Relaxed surfaces of Ag2HgSiSe4 (I-42m)

Miller indices refer to the conventional cell with roughly a = 5.8 Å, c = 11.9 Å. A slab's termination, or an adsorbate's site, needn't be the most stable one. Unless it was free, the lattice is the bulk crystal's, which may come from another functional.

A (001) slab (6 Ag, 3 Hg, 12 Se and 3 Si atoms), relaxed in r2SCAN+rVV10:
24
Lattice="5.7491 0 0 0 5.7491 0 0 0 32.3615" pbc="T T F"
Ag 0 2.875 8.327
Se 4.266 0.96 8.625
Se 1.483 4.789 8.625
Hg 2.875 2.875 9.977
Si 0 0 10.107
Se 1.193 1.367 11.503
Se 4.556 4.382 11.503
Ag 2.875 0 12.94
Ag 0 2.875 13.32
Se 4.081 1.547 14.762
Se 1.668 4.202 14.762
Hg 0 0 16.181
Si 2.875 2.875 16.181
Se 1.668 1.547 17.599
Se 4.081 4.202 17.599
Ag 0 2.875 19.041
Ag 2.875 0 19.421
Se 4.556 1.367 20.859
Se 1.193 4.382 20.859
Si 0 0 22.255
Hg 2.875 2.875 22.384
Se 1.483 0.96 23.736
Se 4.266 4.789 23.736
Ag 0 2.875 24.035

A (101) slab (12 Ag, 6 Hg, 24 Se and 6 Si atoms), relaxed in r2SCAN+rVV10 with the first 22 atoms held:
48
Lattice="7.2369 0 0 -2.6697 10.5522 0 0 0 29.948" pbc="T T F"
Se 0.137 1.689 11.536
Se 2.421 6.965 11.536
Hg 4.953 0.988 12.383
Hg 0 6.264 12.383
Se 3.807 3.232 13.229
Se -1.146 8.508 13.229
Ag 1.335 2.554 13.678
Ag 3.618 7.831 13.678
Se -0.128 4.572 14.428
Se 2.155 9.848 14.428
Si 4.953 4.121 14.974
Si 0 9.397 14.974
Se 1.524 0.725 15.52
Se 3.807 6.001 15.52
Ag 6.288 0.411 16.27
Ag 1.335 5.687 16.27
Se 5.09 2.677 16.719
Se 0.137 7.953 16.719
Hg 2.67 1.977 17.565
Hg 4.953 7.253 17.565
Se 1.524 4.221 18.412
Se 3.807 9.497 18.412
Se 1.379 7.768 7.717
Se 5.954 2.502 7.948
Hg 6.74 0.2 8.318
Se 1.903 3.787 8.865
Ag -0.456 6.649 8.916
Ag 3.641 1.973 9.186
Se 4.56 8.484 9.155
Si 2.256 8.301 9.665
Si -0.048 3.203 9.799
Se 1.161 10.235 10.37
Se 5.857 4.95 10.483
Ag 3.214 4.476 10.961
Ag -1.408 9.913 10.973
Ag 6.325 3.283 18.98
Ag 1.381 8.612 18.978
Se 4.799 5.438 19.526
Se 2.627 0.215 19.577
Si -2.251 10.539 20.144
Si 2.666 4.874 20.282
Ag 4.163 1.945 20.819
Se 1.296 6.738 20.836
Se 6.694 1.787 21.029
Ag -1.318 7.099 21.031
Hg 3.147 8.102 21.705
Se 2.793 3.703 22.099
Se -1.97 9.292 22.145

A (105) slab (10 Ag, 5 Hg, 20 Se and 5 Si atoms), relaxed in r2SCAN+rVV10 with the first 17 atoms held:
40
Lattice="5.7491 0 0 -2.8745 15.5698 0 0 0 26.7967" pbc="T T F"
Hg 0 15.219 11.069
Se 1.604 10.86 11.384
Ag 0 6.107 11.621
Se 1.27 1.662 11.731
Si 2.875 12.565 12.174
Se 4.145 7.898 12.617
Ag 2.875 3.453 12.727
Se 1.604 14.271 12.965
Hg 0 9.912 13.28
Se 1.604 5.553 13.594
Ag 0 0.8 13.832
Se -1.604 11.925 13.942
Si 2.875 7.258 14.385
Se 4.145 2.591 14.828
Ag 0 13.716 14.938
Se 1.604 8.964 15.175
Hg 0 4.605 15.49
Se 0.837 3.172 8.036
Ag 2.785 1.73 8.247
Se 4.612 0.357 9.112
Se 0.925 6.994 9.225
Hg 2.482 5.07 9.539
Si -0.054 2.226 9.882
Ag -0.068 12.16 10.231
Se -2.07 13.485 10.234
Se 4.462 3.96 10.795
Ag 2.241 8.177 10.947
Se 1.556 0.243 15.808
Se 3.955 6.505 16.238
Ag 3.206 10.801 16.236
Si 2.827 1.977 16.611
Ag -0.482 8.657 16.653
Se 1.335 12.669 16.94
Se 1.85 3.893 17.398
Hg 2.712 14.998 17.767
Si -0.46 12.308 18.207
Ag -0.066 2.639 18.257
Se -1.258 10.274 18.46
Se 3.756 1.148 18.563
Se -1.326 13.844 19.48

A (103) slab (8 Ag, 4 Hg, 16 Se and 4 Si atoms), relaxed in r2SCAN+rVV10 with the first 12 atoms held:
32
Lattice="5.7491 0 0 -2.8745 10.4982 0 0 0 27.1087" pbc="T T F"
Se 1.604 6.301 11.306
Ag 2.875 8.536 11.712
Se 1.27 10.497 12.308
Hg 0 2.107 12.532
Se 4.145 4.214 12.755
Ag 0 6.175 13.351
Se -1.27 8.41 13.757
Si 0 10.244 14.171
Se 1.604 1.579 14.585
Ag 2.875 3.814 14.991
Se 1.27 5.774 15.587
Hg 2.875 7.882 15.81
Se 1.538 7.602 7.315
Se 4.618 0.81 7.5
Si 2.413 9.357 8.286
Se 3.906 4.796 8.842
Ag -0.334 2.711 9.052
Hg -0.066 6.654 9.17
Se -1.518 9.16 9.558
Ag 3.383 0.483 9.759
Se 1.754 2.518 10.501
Si 2.89 4.484 10.857
Se 1.427 10.128 15.965
Ag 0.421 1.445 16.991
Se 4.565 3.664 16.964
Si -0.002 5.576 17.513
Se -1.054 7.607 17.816
Ag -0.218 10.32 17.845
Hg 2.668 2.956 18.572
Ag 2.804 6.582 18.985
Se 1.242 1.076 19.449
Se 0.938 5.1 19.51

A (001) slab (8 Ag, 4 Hg, 16 Se and 4 Si atoms), relaxed in r2SCAN+rVV10 with the first 10 atoms held:
32
Lattice="5.7491 0 0 0 5.7491 0 0 0 38.3487" pbc="T T F"
Hg 0 0 16.181
Si 2.875 2.875 16.181
Se 1.604 1.604 17.566
Se 4.145 4.145 17.566
Ag 2.875 0 19.174
Ag 0 2.875 19.174
Se 4.479 1.27 20.783
Se 1.27 4.479 20.783
Si 0 0 22.168
Hg 2.875 2.875 22.168
Ag 0 2.875 8.34
Se 4.264 0.959 8.637
Se 1.485 4.79 8.637
Hg 2.875 2.875 9.991
Si 0 0 10.118
Se 1.174 1.384 11.514
Se 4.575 4.365 11.514
Ag 2.875 0 12.888
Ag 0 2.875 13.385
Se 4.054 1.522 14.761
Se 1.695 4.227 14.761
Se 1.18 1.352 23.588
Se 4.569 4.397 23.588
Ag 2.875 0 24.964
Ag 0 2.875 25.461
Se 4.048 1.491 26.835
Se 1.701 4.258 26.835
Si 2.875 2.875 28.231
Hg 0 0 28.357
Se 1.389 1.916 29.711
Se 4.36 3.833 29.711
Ag 2.875 0 30.009
